Relaxed structures from a DFT study of the aqueous cleavage of the B-N bond of B(OH)2-NHB(NH2)2 (a cluster model of boron nitride) by HF with H3O⁺; 3 further explicit waters, its parts already together

They can include metastable forms and fragments. Learned potentials proposed many of the starting structures.

The reactants' complex (2 B, 1 F, 17 H, 3 N and 6 O atoms, charge +1, singlet), relaxed in B3LYP-D4 in a continuum of water:
29
pbc="F F F"
N 1.11 3.472 -2.216
B 0.635 2.208 -1.862
N -0.871 1.956 -2.03
N 1.431 1.154 -1.333
B 1.054 -0.179 -0.942
O 1.939 -1.005 -0.268
O -0.189 -0.642 -1.257
F -2.097 1.615 0.434
O -2.105 -0.424 1.649
O -1.237 -2.635 0.26
O -0.015 -0.631 3.328
O 1.027 -2.65 1.763
H 2.087 3.734 -2.127
H 0.518 4.211 -2.583
H -1.338 1.845 -1.101
H -1.35 2.71 -2.535
H 2.408 1.398 -1.177
H 2.793 -0.596 -0.061
H -1.05 1.073 -2.527
H -2.08 0.688 0.959
H -0.48 -1.468 -0.804
H -1.367 -0.44 2.321
H -1.932 -1.217 1.084
H -0.487 -2.901 0.843
H -1.692 -3.448 -0.008
H 0.422 -1.403 2.896
H -0.251 -0.936 4.218
H 1.477 -2.136 1.053
H 1.643 -3.352 2.024

The products' complex (2 B, 1 F, 17 H, 3 N and 6 O atoms, charge +1, singlet), relaxed in B3LYP-D4 in a continuum of water:
29
pbc="F F F"
N 1.68 0.374 0.511
B 0.996 1.198 1.445
N 1.527 1.661 2.652
N -0.444 1.573 1.097
B -0.202 -0.526 -2.954
O 0.198 -1.766 -2.605
O -1.059 0.3 -2.301
F 0.317 -0.033 -4.11
O -0.395 2.879 -1.418
O -2.012 -0.571 0.04
O 1.337 -2.367 1.461
O -0.646 -2.857 -0.285
H 1.317 0.249 -0.431
H 1.447 -1.418 1.213
H 2.481 1.469 2.942
H 0.999 2.221 3.314
H -0.955 -3.775 -0.291
H -0.648 2.052 -1.885
H -1.451 -0.05 -1.454
H -1.104 3.508 -1.616
H 1.037 -2.35 2.383
H -1.659 -1.496 0.025
H -0.154 -2.142 -1.757
H -2.973 -0.64 0.148
H 0.081 -2.8 0.393
H -0.461 2.177 0.238
H -1.025 0.742 0.85
H 2.694 0.305 0.546
H -0.924 2.08 1.848

An intermediate (2 B, 1 F, 17 H, 3 N and 6 O atoms, charge +1, singlet), relaxed in B3LYP-D4 in a continuum of water:
29
pbc="F F F"
N -0.566 -2.013 -0.103
B -1.666 -0.953 -0.307
N -2.855 -1.159 0.422
N -1.383 0.125 -1.155
B -0.238 0.44 -2.087
O 0.898 -0.475 -1.865
O 0.138 1.875 -1.871
F -0.623 0.333 -3.48
O 2.437 0.044 0.276
O 1.072 2.261 0.394
O 0.76 -0.957 2.202
O -0.594 1.433 2.191
H -0.916 -2.976 -0.125
H -0.105 -1.858 0.819
H -3.001 -1.948 1.044
H -3.643 -0.521 0.377
H -2.124 0.824 -1.204
H 1.41 -0.598 -2.677
H 0.78 2.18 -2.53
H 0.634 2.143 -0.579
H 3.388 -0.025 0.102
H 0.164 -1.889 -0.825
H 1.964 -0.212 -0.565
H 1.739 1.504 0.435
H 0.371 2.024 1.099
H 1.136 -1.387 2.985
H 1.525 -0.671 1.648
H -0.171 0.552 2.346
H -0.531 1.905 3.035

An intermediate (2 B, 1 F, 17 H, 3 N and 6 O atoms, charge +1, singlet), relaxed in B3LYP-D4 in a continuum of water:
29
pbc="F F F"
N 1.375 0.216 -0.958
B 0.391 -0.557 -1.811
N 0.639 -0.803 -3.139
N -0.822 -1.03 -1.092
B -0.536 -2.197 0.028
O 0.374 -1.603 0.988
O 0.032 -3.358 -0.578
F -1.825 -2.443 0.591
O 0.977 2.49 2.424
O 0.362 2.675 -0.203
O -1.987 1.195 0.279
O -0.683 0.312 2.589
H 1.017 1.188 -0.731
H 2.302 0.317 -1.387
H 1.484 -0.495 -3.615
H -0.011 -1.311 -3.734
H -1.043 -0.057 3.409
H 0.386 1.717 2.599
H -0.605 -3.845 -1.119
H 0.651 3.195 3.003
H -1.699 0.922 1.178
H -0.287 -0.45 2.092
H 0.893 -2.278 1.448
H 0.624 3.503 -0.633
H -1.306 1.848 0.013
H -1.29 -0.231 -0.596
H 0.63 2.752 0.752
H 1.473 -0.271 -0.048
H -1.516 -1.401 -1.75
